Relaxed structures from a DFT study of these cases:
- Al on Ga's site with added H near the interface of amorphous HfO2 on amorphous InGa3Zn2O8
- Al on Ga's site near the interface of amorphous HfO2 on amorphous InGa3Zn2O8

They can include metastable forms and reference structures, such as a clean host or a free molecule. Learned potentials proposed many of the starting structures, and made any amorphous part.

A periodic cell (AlGa29Hf40In10O160Zn20), relaxed in HSE06:
260
Lattice="11 0 0 0 11 0 0 0 25.96" pbc="T T T"
O 6.255 8.401 0.012
Ga 0.856 4.853 0.16
O 0.637 1.347 0.401
Ga 1.793 9.372 0.565
O 4.499 5.752 0.73
O 4.289 10.989 0.666
O 10.268 5.854 0.93
O 0.464 8.114 0.851
O 3.426 8.462 0.907
Zn 4.762 1.892 0.992
In 9.755 2.436 1.109
O 7.713 9.963 1.291
O 1.816 5.514 1.648
Zn 7.294 0.848 1.696
O 7.175 5.853 1.702
Zn 7.065 7.969 1.779
In 9.78 9.798 1.831
O 1.043 10.378 1.961
O 6.213 2.623 2.14
Zn 5.692 4.582 2.069
Ga 4.492 9.775 2.095
Ga 1.404 1.29 2.152
O 3.152 2.029 2.194
Ga 0.502 6.774 2.253
O 0.589 3.022 2.408
In 3.457 6.766 2.445
O 8.999 7.78 2.357
O 9.345 0.852 2.478
O 8.905 3.732 2.548
Ga 8.887 5.622 2.532
Zn 2.606 3.849 2.697
O 5.207 8.077 2.863
O 5.775 0.05 2.984
O 1.717 7.845 3.137
O 4.216 4.916 3.366
O 10.59 5.793 3.538
O 3.339 10.166 3.48
Zn 7.543 2.892 3.607
Zn 4.047 1.009 3.711
Ga 1.508 9.647 3.737
Ga 0.149 4.069 3.893
O 10.29 9.631 3.978
O 1.167 0.747 4.098
O 8.187 6.044 4.303
In 10.084 0.779 4.511
In 9.037 7.955 4.501
Ga 6.741 10.642 4.47
O 1.886 4.283 4.564
Ga 5.428 7.868 4.715
O 7.081 8.876 4.684
O 3.469 6.902 4.891
O 8.028 0.937 4.96
O 10.24 2.955 5.039
O 6.606 3.564 5.096
Ga 3.451 5.057 5.158
O 3.684 1.95 5.291
Ga 7.218 5.191 5.561
O 1.604 9.287 5.591
O 5.899 6.436 5.725
O 5.867 0.223 5.981
In 1.905 1.235 6.031
Ga 2.758 8.021 6.143
Zn 5.067 2.905 6.172
O 4.569 8.685 6.346
O 9.725 7.894 6.456
O 10.803 0.31 6.58
Zn 0.015 9.306 6.709
Ga 7.441 1.083 6.772
Ga 10.444 3.391 6.805
O 4.07 4.53 6.831
Ga 4.741 10.367 7.12
O 1.048 2.631 7.318
O 10.544 5.138 7.285
O 7.95 5.179 7.277
Zn 5.657 7.231 7.424
O 3.027 10.992 7.395
O 6.32 2.312 7.574
O 9.091 2.321 7.584
Ga 9.128 6.604 7.622
O 2.048 7.427 7.728
O 8.302 10.756 7.809
Ga 9.908 0.647 8.21
O 7.409 7.638 8.235
Zn 0.931 5.886 8.268
O 5.777 10.378 8.617
In 7.685 3.6 8.68
O 0.428 9.772 8.684
Ga 4.208 4.671 8.768
O 4.541 6.656 8.899
Ga 7.458 9.401 8.865
Ga 2.208 10.332 8.912
Zn 1.774 2.649 9.023
Zn 5.469 1.544 9.186
O 3.768 2.88 9.151
O 10.212 6.879 9.216
Ga 2.841 7.386 9.476
O 6.012 4.633 9.558
O 2.366 5.462 9.597
O 3.453 9.168 9.605
O 1.946 0.774 9.974
O 9.913 0.974 10.043
Ga 10.753 8.661 10.038
O 7.179 2.05 10.097
O 8.978 9.297 10.143
In 6.322 6.637 10.192
O 8.864 4.147 10.44
O 6.444 8.829 10.482
Ga 9.553 5.852 10.675
O 1.349 7.808 10.674
Ga 4.88 9.889 10.668
O 4.816 0.71 10.764
O 1.137 3.144 10.765
Ga 8.313 0.935 11.016
Zn 0.493 0.409 11.15
In 3.306 2.006 11.203
O 8.145 6.839 11.169
Ga 1.84 4.815 11.398
Zn 7.254 3.474 11.572
O 3.53 4.032 11.693
O 10.968 5.301 11.687
Ga 7.968 8.798 11.679
O 5.094 6.675 11.874
O 0.16 9.561 11.9
In 10.296 3.134 12.034
O 7.704 10.681 12.206
O 4.564 9.392 12.39
O 8.375 2.098 12.502
Ga 4.735 5.057 12.525
Al 1.122 8.013 12.508
O 0.005 1.285 12.821
O 2.069 6.361 12.804
O 2.826 0.956 12.922
O 6.22 4.102 12.981
Zn 5.715 8.063 13.191
O 1.288 3.724 13.344
O 10.637 7.411 13.37
O 7.625 8.235 13.365
Zn 10.412 10.397 13.477
Zn 3.436 10.211 13.599
O 9.711 4.194 13.806
Hf 0.256 5.519 13.861
O 2.083 8.615 13.989
Hf 7.429 0.796 14.088
Hf 1.579 1.943 14.104
O 4.288 5.25 14.363
Zn 8.956 7.466 14.522
O 5.743 2.018 14.722
Hf 3.169 6.942 14.676
O 8.942 10.681 14.724
O 4.918 7.94 14.957
Hf 5.713 4.01 15.05
O 0.541 10.793 15.068
O 8.489 2.128 15.334
O 6.139 10.61 15.271
O 1.661 5.696 15.353
O 3.051 2.442 15.497
O 3.303 10.569 15.506
O 7.311 5.041 15.593
O 10.073 5.953 15.596
O 0.427 2.183 15.766
Hf 9.126 4.09 15.796
Hf 9.954 0.847 16.105
Hf 4.611 0.966 16.109
O 7.966 7.896 16.145
Hf 1.586 9.457 16.147
Hf 6.169 8.845 16.42
O 2.715 7.686 16.579
O 10.998 8.108 16.703
O 5.404 3.944 17.04
O 10.954 4.118 17.041
Hf 1.835 2.984 17.149
Hf 0.677 6.199 17.069
O 5.487 7.173 17.547
O 10.091 10.38 17.501
O 5.946 1.195 17.614
O 8.445 4.27 17.714
Hf 9.131 8.488 17.739
Hf 6.845 5.603 17.808
O 9.533 1.832 17.881
O 3.498 1.864 17.883
O 4.934 9.699 17.903
O 7.477 9.673 17.906
O 2.148 10.097 17.885
O 2.17 4.827 18
Hf 3.687 8.067 18.425
O 1.055 1.78 18.56
O 8.238 6.835 18.678
Hf 5.273 2.823 18.803
Hf 10.061 3.644 18.895
O 10.755 5.757 18.905
O 1.661 7.507 18.976
Hf 6.401 10.923 19.209
Hf 10.067 0.416 19.25
Hf 2.669 0.495 19.312
O 6.087 4.74 19.43
O 10.134 8.422 19.542
O 3.833 6.433 19.658
O 6.908 2.083 19.802
Hf 1.776 5.618 19.912
O 4.622 0.924 19.982
O 3.263 9.406 20.08
O 8.355 10.797 20.108
O 0.774 10.775 20.165
O 0.732 3.895 20.32
O 8.865 4.516 20.271
O 9.877 2.073 20.45
O 4.188 3.433 20.433
Hf 9.456 6.498 20.439
Hf 0.963 8.763 20.5
O 6.133 9.742 20.92
O 2.363 1.591 21.131
Hf 4.729 5.319 21.176
Hf 7.584 3.27 21.275
O 0.406 6.788 21.262
O 8.055 7.684 21.321
Hf 0.564 2.283 21.524
O 2.653 5.595 21.738
Hf 8.092 9.627 21.797
Hf 4.367 9.048 21.861
O 10.26 9.469 21.925
Hf 4.207 2.003 21.997
O 6.623 4.914 21.981
O 5.277 7.181 22.003
O 2.277 8.438 22.133
O 6.217 2.153 22.509
O 9.121 5.721 22.49
O 4.236 10.962 22.527
O 8.69 2.804 22.911
O 4.227 3.967 22.896
Hf 7.22 6.685 22.945
O 0.478 3.457 23.125
Hf 1.627 6.769 23.065
O 0.422 0.93 23.235
O 7.145 8.725 23.459
O 8.658 10.746 23.481
Hf 10.65 10.148 23.729
Hf 9.667 4.349 23.835
O 3.164 1.707 24.02
O 0.342 8.212 23.971
O 4.253 8.924 24.012
Hf 7.096 2.222 24.408
O 3.089 6.357 24.403
O 0.295 5.791 24.492
O 5.774 5.973 24.464
Hf 3.928 10.861 24.562
O 6.083 0.32 24.703
Hf 1.269 2.166 24.673
O 8.434 6.689 24.742
Hf 4.131 4.487 24.773
O 8.012 3.98 24.991
O 1.928 10.315 24.975
Hf 7.488 9.934 25.127
O 5.412 3.017 25.405
Hf 10.184 7.362 25.383
Hf 4.612 7.46 25.356
O 10.662 3.495 25.524
O 2.319 3.822 25.458
O 9.594 9.422 25.484
Zn 7.217 5.522 25.793
O 8.214 1.353 25.899

A periodic cell (AlGa29Hf40In10O160Zn20), relaxed in HSE06:
260
Lattice="11 0 0 0 11 0 0 0 25.96" pbc="T T T"
O 6.258 8.394 0.003
Ga 0.847 4.856 0.166
O 0.617 1.35 0.394
Ga 1.784 9.37 0.566
O 4.49 5.756 0.731
O 4.29 10.99 0.666
O 0.471 8.101 0.849
O 10.259 5.856 0.936
O 3.417 8.464 0.91
Zn 4.75 1.898 0.984
In 9.739 2.44 1.109
O 7.699 9.966 1.291
Zn 7.282 0.849 1.707
O 1.807 5.518 1.656
O 7.171 5.856 1.7
Zn 7.058 7.973 1.773
In 9.761 9.811 1.839
Zn 5.679 4.586 2.047
O 1.015 10.382 1.956
Ga 1.383 1.298 2.143
O 6.203 2.626 2.139
Ga 4.482 9.777 2.095
O 3.132 2.027 2.172
Ga 0.496 6.779 2.261
O 0.571 3.03 2.409
In 3.448 6.76 2.45
O 8.99 7.785 2.363
O 9.319 0.865 2.495
Ga 8.882 5.631 2.536
O 8.9 3.742 2.552
Zn 2.589 3.842 2.693
O 5.204 8.082 2.846
O 5.766 0.053 2.994
O 1.703 7.858 3.149
O 4.211 4.881 3.353
O 10.583 5.798 3.545
O 3.322 10.179 3.47
Zn 7.518 2.931 3.598
Zn 4.043 1.02 3.694
Ga 1.487 9.673 3.73
Ga 0.13 4.07 3.902
O 10.27 9.642 3.986
O 1.149 0.77 4.091
O 8.185 6.042 4.316
In 10.063 0.788 4.531
In 9.015 7.964 4.505
Ga 6.708 10.649 4.498
O 1.871 4.273 4.571
Ga 5.422 7.868 4.694
O 7.061 8.881 4.691
O 3.489 6.869 4.825
O 8.018 0.902 5.014
O 10.227 2.962 5.062
O 6.634 3.56 5.13
Ga 3.462 5.015 5.147
O 3.689 2.026 5.233
Ga 7.22 5.198 5.587
O 1.58 9.303 5.576
O 5.896 6.443 5.714
O 5.819 0.226 6.002
In 1.902 1.353 5.994
Ga 2.722 7.996 6.029
Zn 5.093 2.874 6.188
O 4.521 8.691 6.303
O 9.68 7.918 6.469
O 10.792 0.346 6.59
Zn 10.983 9.335 6.682
Ga 7.425 1.039 6.815
Ga 10.407 3.377 6.839
O 4.073 4.5 6.827
Ga 4.663 10.355 7.13
O 1.052 2.693 7.334
O 10.478 5.138 7.305
O 7.899 5.22 7.33
O 2.982 0.11 7.367
Zn 5.661 7.277 7.386
O 6.324 2.29 7.611
Ga 9.131 6.614 7.64
O 1.996 7.315 7.557
O 9.092 2.317 7.663
O 8.31 10.746 7.87
Zn 0.932 5.79 8.239
Ga 9.929 0.614 8.267
O 7.355 7.67 8.313
O 5.789 10.399 8.578
In 7.654 3.601 8.72
O 0.343 9.837 8.685
Ga 4.169 4.628 8.757
O 4.546 6.668 8.835
Ga 7.423 9.428 8.931
Ga 2.12 10.432 8.862
Zn 1.721 2.666 9.077
Zn 5.536 1.405 9.215
O 3.756 2.809 9.157
O 10.166 6.941 9.24
Ga 2.852 7.39 9.227
O 3.466 9.217 9.23
O 2.392 5.426 9.509
O 5.948 4.625 9.567
O 1.912 0.794 10.06
O 9.928 0.942 10.115
In 6.287 6.639 10.143
Ga 10.771 8.683 10.09
O 7.165 2.046 10.153
O 8.923 9.303 10.243
O 1.511 7.87 10.439
O 8.797 4.217 10.49
O 6.27 8.849 10.586
Ga 4.635 9.776 10.612
O 0.915 3.34 10.664
Ga 9.469 5.935 10.688
O 4.835 0.566 10.817
Ga 8.322 0.927 11.052
In 3.409 1.977 11.149
O 8.036 6.878 11.232
Zn 0.466 0.416 11.335
Ga 1.757 4.891 11.374
Zn 7.254 3.468 11.647
O 3.433 4.024 11.642
O 10.949 5.597 11.671
Ga 7.847 8.822 11.739
O 5.028 6.661 11.824
O 0.382 9.498 11.859
O 3.534 9.211 12.046
In 10.283 3.207 12.05
Al 1.901 8.329 12.171
O 7.626 10.705 12.236
O 8.432 2.1 12.519
Ga 4.645 5.032 12.475
O 2.118 6.572 12.728
O 0.22 1.504 12.882
O 3.029 1.159 13.004
O 6.091 4.053 12.967
Zn 5.657 7.753 13.241
O 1.287 4.037 13.257
O 7.423 8.294 13.425
O 10.26 7.635 13.552
Zn 3.33 10.312 13.641
O 9.677 4.37 13.725
Zn 10.506 9.551 13.725
Hf 0.132 5.819 13.779
Hf 1.744 2.286 14.007
Hf 7.513 0.76 14.106
O 2.044 8.655 14.096
O 4.245 5.332 14.301
Zn 8.656 7.361 14.596
Hf 3.109 6.984 14.691
O 8.968 10.604 14.727
O 5.866 2.027 14.756
O 4.849 8.048 14.913
Hf 5.544 3.977 15.068
O 0.461 10.566 15.069
O 8.667 2.111 15.261
O 1.56 5.797 15.268
O 6.134 10.615 15.276
O 3.293 2.712 15.466
O 7.215 4.999 15.519
O 3.284 10.666 15.531
O 10.003 5.95 15.644
O 0.731 2.02 15.72
Hf 9.062 4.111 15.726
Hf 10.078 0.796 16.014
Hf 4.675 0.997 16.103
Hf 1.594 9.422 16.204
O 7.853 7.78 16.254
Hf 6.134 8.875 16.458
O 2.724 7.675 16.616
O 10.991 8.072 16.757
O 10.956 4.028 16.953
Hf 0.612 6.137 17.034
O 5.403 3.973 17.074
Hf 1.909 2.976 17.153
O 5.438 7.181 17.534
O 10.105 10.363 17.482
O 5.986 1.207 17.623
O 8.437 4.283 17.655
O 9.606 1.811 17.821
Hf 6.829 5.629 17.784
Hf 9.136 8.474 17.756
O 3.533 1.837 17.851
O 4.943 9.711 17.938
O 7.484 9.688 17.888
O 2.193 10.068 17.931
O 2.142 4.844 17.963
Hf 3.666 8.078 18.459
O 1.114 1.789 18.571
O 8.219 6.83 18.711
Hf 5.302 2.834 18.815
Hf 10.058 3.623 18.838
O 10.736 5.734 18.875
O 1.659 7.531 19.032
Hf 10.076 0.414 19.215
Hf 6.418 10.929 19.219
Hf 2.688 0.495 19.32
O 6.094 4.763 19.425
O 3.821 6.415 19.648
O 10.113 8.416 19.552
O 6.932 2.093 19.81
Hf 1.765 5.629 19.904
O 4.64 0.941 19.988
O 3.288 9.419 20.116
O 8.371 10.791 20.099
O 8.864 4.494 20.231
O 0.774 10.777 20.154
O 0.728 3.895 20.295
O 9.882 2.072 20.415
O 4.189 3.436 20.423
Hf 9.441 6.472 20.433
Hf 0.942 8.771 20.529
O 6.148 9.75 20.932
O 2.367 1.591 21.141
Hf 4.724 5.321 21.168
Hf 7.603 3.28 21.283
O 0.389 6.771 21.264
O 8.069 7.68 21.336
Hf 0.561 2.29 21.503
O 2.644 5.592 21.73
Hf 8.104 9.626 21.798
Hf 4.376 9.056 21.874
O 10.273 9.47 21.934
Hf 4.21 2.008 21.998
O 6.616 4.913 21.978
O 5.277 7.181 21.997
O 2.27 8.433 22.145
O 6.218 2.16 22.512
O 9.1 5.685 22.468
O 4.241 10.971 22.536
O 8.695 2.794 22.919
O 4.22 3.969 22.89
Hf 7.213 6.682 22.94
O 0.47 3.459 23.115
Hf 1.62 6.762 23.062
O 0.42 0.933 23.229
O 7.143 8.727 23.458
O 8.664 10.742 23.486
Hf 10.657 10.152 23.741
Hf 9.662 4.35 23.839
O 3.159 1.713 24.03
O 0.337 8.21 23.976
O 4.246 8.929 24.021
Hf 7.091 2.221 24.409
O 3.086 6.357 24.399
O 0.287 5.791 24.494
O 5.768 5.973 24.465
Hf 3.92 10.867 24.567
O 6.079 0.323 24.703
Hf 1.258 2.172 24.666
O 8.441 6.673 24.724
Hf 4.123 4.488 24.766
O 8.006 3.977 24.995
O 1.915 10.317 24.978
Hf 7.484 9.936 25.125
O 5.406 3.022 25.405
Hf 10.181 7.364 25.386
Hf 4.605 7.461 25.359
O 10.655 3.499 25.526
O 2.309 3.829 25.457
O 9.591 9.421 25.496
Zn 7.215 5.525 25.79
O 8.206 1.351 25.904

A periodic cell (AlGa29Hf40In10O160Zn20, charge -1, net moment 1 μB), relaxed in HSE06:
260
Lattice="11 0 0 0 11 0 0 0 25.96" pbc="T T T"
Ga 0.855 4.847 0.174
O 0.637 1.339 0.382
Ga 1.806 9.35 0.556
O 4.285 10.986 0.649
O 4.506 5.744 0.709
O 0.551 8.027 0.787
O 10.263 5.836 0.933
O 3.451 8.46 0.896
Zn 4.757 1.889 0.995
In 9.739 2.435 1.102
O 7.695 9.966 1.296
Zn 7.284 0.853 1.705
O 1.823 5.497 1.657
O 7.177 5.858 1.703
Zn 7.072 7.967 1.789
In 9.765 9.817 1.842
O 1.014 10.352 1.931
Ga 1.391 1.281 2.142
O 6.218 2.614 2.131
Zn 5.715 4.572 2.105
Ga 4.492 9.774 2.09
O 3.142 2.022 2.179
Ga 0.504 6.762 2.251
O 9.031 7.791 2.331
O 0.576 3.018 2.393
In 3.459 6.765 2.446
O 9.332 0.86 2.473
O 8.882 3.72 2.538
Ga 8.889 5.603 2.532
Zn 2.618 3.839 2.697
O 5.211 8.074 2.854
O 5.757 0.047 2.983
O 1.709 7.845 3.128
O 4.222 4.919 3.361
O 10.589 5.781 3.535
O 3.317 10.164 3.453
Zn 7.557 2.843 3.633
Zn 4.031 1.001 3.709
Ga 1.488 9.646 3.732
Ga 0.161 4.06 3.892
O 10.297 9.638 3.977
O 1.165 0.744 4.072
O 8.181 6.055 4.285
In 10.083 0.785 4.519
In 9.046 7.959 4.496
Ga 6.738 10.649 4.467
O 1.896 4.274 4.555
Ga 5.434 7.877 4.712
O 7.089 8.881 4.663
O 8.014 0.971 4.94
O 3.461 6.902 4.886
O 10.235 2.962 5.037
O 6.585 3.581 5.072
Ga 3.457 5.058 5.161
O 3.685 1.948 5.284
Ga 7.217 5.196 5.549
O 1.605 9.29 5.588
O 5.898 6.442 5.721
O 5.878 0.218 5.99
In 1.904 1.234 6.03
Ga 2.759 8.024 6.144
Zn 5.066 2.907 6.167
O 4.571 8.688 6.343
O 9.726 7.902 6.455
O 10.807 0.32 6.578
Zn 0.015 9.316 6.71
Ga 7.449 1.091 6.773
Ga 10.446 3.398 6.806
O 4.07 4.531 6.837
Ga 4.743 10.369 7.125
O 1.058 2.652 7.312
O 7.943 5.185 7.269
O 10.542 5.151 7.276
Zn 5.659 7.235 7.423
O 3.031 10.997 7.403
O 6.32 2.32 7.572
O 9.095 2.325 7.59
Ga 9.132 6.605 7.617
O 2.05 7.436 7.735
O 8.308 10.762 7.816
Ga 9.917 0.651 8.223
O 7.408 7.641 8.247
Zn 0.938 5.887 8.26
O 5.775 10.382 8.63
In 7.687 3.608 8.676
O 0.423 9.787 8.691
Ga 4.213 4.67 8.772
O 4.545 6.655 8.903
Ga 7.462 9.408 8.871
Ga 2.208 10.337 8.917
Zn 1.77 2.647 9.024
Zn 5.47 1.538 9.182
O 3.769 2.879 9.161
O 10.215 6.885 9.218
Ga 2.843 7.39 9.483
O 6.015 4.628 9.588
O 2.364 5.469 9.606
O 3.454 9.173 9.62
O 1.952 0.777 9.989
Ga 10.754 8.661 10.035
O 9.911 0.989 10.066
O 7.18 2.051 10.094
In 6.33 6.643 10.191
O 8.982 9.305 10.157
O 8.87 4.146 10.455
O 6.447 8.834 10.497
Ga 9.556 5.859 10.672
O 1.349 7.82 10.685
Ga 4.884 9.895 10.673
O 4.835 0.716 10.783
O 1.128 3.147 10.77
Ga 8.302 0.934 11.022
Zn 0.492 0.418 11.161
In 3.318 2.01 11.199
O 8.15 6.842 11.187
Ga 1.836 4.817 11.393
Zn 7.229 3.477 11.557
O 3.526 4.037 11.701
O 10.973 5.316 11.692
Ga 7.972 8.797 11.688
O 5.1 6.685 11.88
O 0.169 9.578 11.919
In 10.277 3.136 12.012
O 7.705 10.681 12.223
O 4.559 9.4 12.398
O 8.351 2.101 12.513
Ga 4.734 5.066 12.52
Al 1.122 8.032 12.515
O 0.006 1.306 12.841
O 2.072 6.383 12.817
O 2.834 0.976 12.933
O 6.213 4.104 12.987
Zn 5.713 8.072 13.193
O 1.307 3.753 13.347
O 10.64 7.427 13.382
O 7.621 8.242 13.377
Zn 10.407 10.408 13.483
Zn 3.433 10.226 13.601
O 9.722 4.192 13.803
Hf 0.256 5.531 13.855
O 2.084 8.63 14.005
Hf 7.431 0.804 14.086
Hf 1.587 1.978 14.094
O 4.283 5.257 14.363
Zn 8.96 7.482 14.525
O 5.746 2.021 14.724
Hf 3.167 6.946 14.674
O 8.935 10.686 14.735
Hf 5.701 4.013 15.046
O 4.915 7.946 14.963
O 0.519 10.771 15.086
O 8.498 2.136 15.338
O 6.134 10.614 15.281
O 1.658 5.704 15.353
O 3.065 2.464 15.5
O 3.3 10.584 15.512
O 7.3 5.048 15.589
O 10.068 5.962 15.595
O 0.451 2.164 15.771
Hf 9.117 4.103 15.783
Hf 9.956 0.848 16.11
Hf 4.613 0.974 16.11
O 7.964 7.905 16.148
Hf 1.59 9.457 16.145
Hf 6.166 8.85 16.422
O 2.713 7.683 16.584
O 10.996 8.112 16.709
O 5.405 3.936 17.04
O 10.95 4.115 17.028
Hf 1.838 2.984 17.149
Hf 0.673 6.202 17.064
O 5.484 7.169 17.546
O 10.076 10.384 17.512
O 5.943 1.19 17.621
O 8.441 4.269 17.702
Hf 9.128 8.491 17.743
Hf 6.84 5.601 17.806
O 9.532 1.832 17.888
O 3.495 1.865 17.886
O 4.934 9.692 17.916
O 7.471 9.671 17.918
O 2.15 10.1 17.887
O 2.166 4.829 17.998
Hf 3.684 8.065 18.426
O 1.051 1.783 18.563
O 8.234 6.833 18.672
Hf 5.272 2.822 18.807
Hf 10.058 3.643 18.884
O 10.751 5.756 18.896
O 1.658 7.508 18.977
Hf 6.398 10.921 19.221
Hf 10.066 0.418 19.259
Hf 2.662 0.497 19.316
O 6.076 4.743 19.425
O 10.132 8.42 19.544
O 3.829 6.433 19.662
O 6.907 2.079 19.803
Hf 1.773 5.62 19.909
O 4.616 0.922 19.986
O 3.257 9.402 20.084
O 8.356 10.797 20.117
O 8.85 4.511 20.245
O 0.774 10.771 20.161
O 0.722 3.9 20.313
O 4.183 3.431 20.432
Hf 9.456 6.49 20.43
O 9.866 2.078 20.46
Hf 0.963 8.76 20.504
O 6.138 9.744 20.941
O 2.351 1.604 21.131
Hf 4.726 5.314 21.179
Hf 7.596 3.262 21.278
O 0.408 6.784 21.256
O 8.056 7.681 21.309
Hf 0.552 2.302 21.534
O 2.648 5.585 21.735
Hf 8.106 9.62 21.805
Hf 4.363 9.043 21.862
O 10.268 9.477 21.923
Hf 4.199 2.003 22
O 6.624 4.903 21.974
O 5.287 7.178 21.999
O 2.276 8.43 22.139
O 9.125 5.701 22.445
O 6.213 2.144 22.499
O 4.213 10.959 22.517
O 8.678 2.823 22.93
O 4.228 3.968 22.896
Hf 7.234 6.67 22.933
O 0.453 3.474 23.128
Hf 1.625 6.757 23.068
O 0.42 0.933 23.231
O 7.208 8.696 23.482
O 8.672 10.745 23.486
Hf 10.662 10.144 23.736
Hf 9.634 4.387 23.873
O 0.314 8.194 23.946
O 3.152 1.704 24.013
O 4.276 8.922 24.005
Hf 7.088 2.203 24.403
O 3.104 6.363 24.388
O 0.304 5.785 24.498
O 5.791 5.965 24.451
Hf 3.915 10.856 24.555
O 6.071 0.303 24.674
Hf 1.257 2.181 24.666
O 8.487 6.547 24.704
Hf 4.135 4.486 24.78
O 8.008 3.932 25.044
O 1.919 10.282 24.953
Hf 7.495 9.952 25.141
O 5.404 2.999 25.389
O 2.317 3.827 25.449
Hf 10.188 7.355 25.388
Hf 4.633 7.455 25.353
O 10.658 3.493 25.525
O 9.601 9.401 25.496
Zn 7.199 5.492 25.803
O 8.206 1.294 25.873
O 6.293 8.376 25.953
